Relaxed surfaces of HOCaS2In (R-3m)

Miller indices refer to the conventional cell with roughly a = 3.8 Å, c = 50.2 Å. A slab's termination, or an adsorbate's site, needn't be the most stable one. Unless it was free, the lattice is the bulk crystal's, which may come from another functional.

A (0001) slab (2 Ca, 2 H, 2 In, 2 O and 4 S atoms), relaxed in r2SCAN+rVV10:
12
Lattice="3.7623 0 0 -1.8811 3.2582 0 0 0 28.8884" pbc="T T F"
S 0 0 7.412
In 0 2.172 8.654
S 1.881 1.086 10.432
Ca 0 0 12.163
O 0 2.172 13.216
H 0 2.172 14.182
H 1.881 1.086 14.707
O 1.881 1.086 15.672
Ca 0 0 16.725
S 0 2.172 18.457
In 1.881 1.086 20.234
S 0 0 21.476

A (0001) slab (2 Ca, 2 H, 2 In, 2 O and 4 S atoms), relaxed in r2SCAN+rVV10:
12
Lattice="3.7623 0 0 -1.8811 3.2582 0 0 0 31.2021" pbc="T T F"
H 0 0 7.317
O 0 0 8.279
Ca 0 2.172 9.325
S 1.881 1.086 11.061
In 0 0 12.839
S 0 2.172 14.08
S 1.881 1.086 17.122
In 0 0 18.363
S 0 2.172 20.141
Ca 1.881 1.086 21.877
O 0 0 22.924
H 0 0 23.885

A (0001) slab (4 Ca, 4 H, 4 In, 4 O and 8 S atoms), relaxed in r2SCAN+rVV10 with the first 14 atoms held:
24
Lattice="3.7623 0 0 -1.8811 3.2582 0 0 0 45.5834" pbc="T T F"
H 0 2.172 14.188
H 1.881 1.086 14.701
O 1.881 1.086 15.661
Ca 0 0 16.703
S 0 2.172 18.415
In 1.881 1.086 20.169
S 0 0 21.378
S 0 2.172 24.205
In 1.881 1.086 25.414
S 0 0 27.169
Ca 0 2.172 28.881
O 1.881 1.086 29.923
H 1.881 1.086 30.883
H 0 0 31.396
S 0 0 7.417
In 0 2.172 8.66
S 1.881 1.086 10.438
Ca 0 0 12.169
O 0 2.172 13.222
O 0 0 32.361
Ca 0 2.172 33.415
S 1.881 1.086 35.146
In 0 0 36.924
S 0 2.172 38.167
